Relaxed surfaces of AuLuO2 (R-3m)

Miller indices refer to the conventional cell with roughly a = 3.5 Å, c = 18.2 Å. A slab's termination, or an adsorbate's site, needn't be the most stable one. Unless it was free, the lattice is the bulk crystal's, which may come from another functional.

A (01-12) slab (5 Au, 5 Lu and 10 O atoms), relaxed in r2SCAN:
20
Lattice="3.4464 0 0 0 6.3913 0 0 0 27.8495" pbc="T T F"
O 0 2.653 7.76
Au 0 4.573 8.343
Lu 1.723 1.591 8.396
O 0 0.149 8.824
O 1.723 1.606 10.537
Lu 0 0.263 11.045
Au 1.723 3.529 11.162
O 1.723 5.463 11.745
O 0 0.741 13.252
Au 0 2.674 13.925
Lu 1.723 5.87 13.925
O 0 4.608 14.598
O 1.723 6.278 16.104
Au 1.723 1.82 16.687
Lu 0 5.086 16.804
O 1.723 3.743 17.312
O 0 5.2 19.025
Au 0 0.776 19.507
Lu 1.723 3.758 19.453
O 0 2.696 20.09
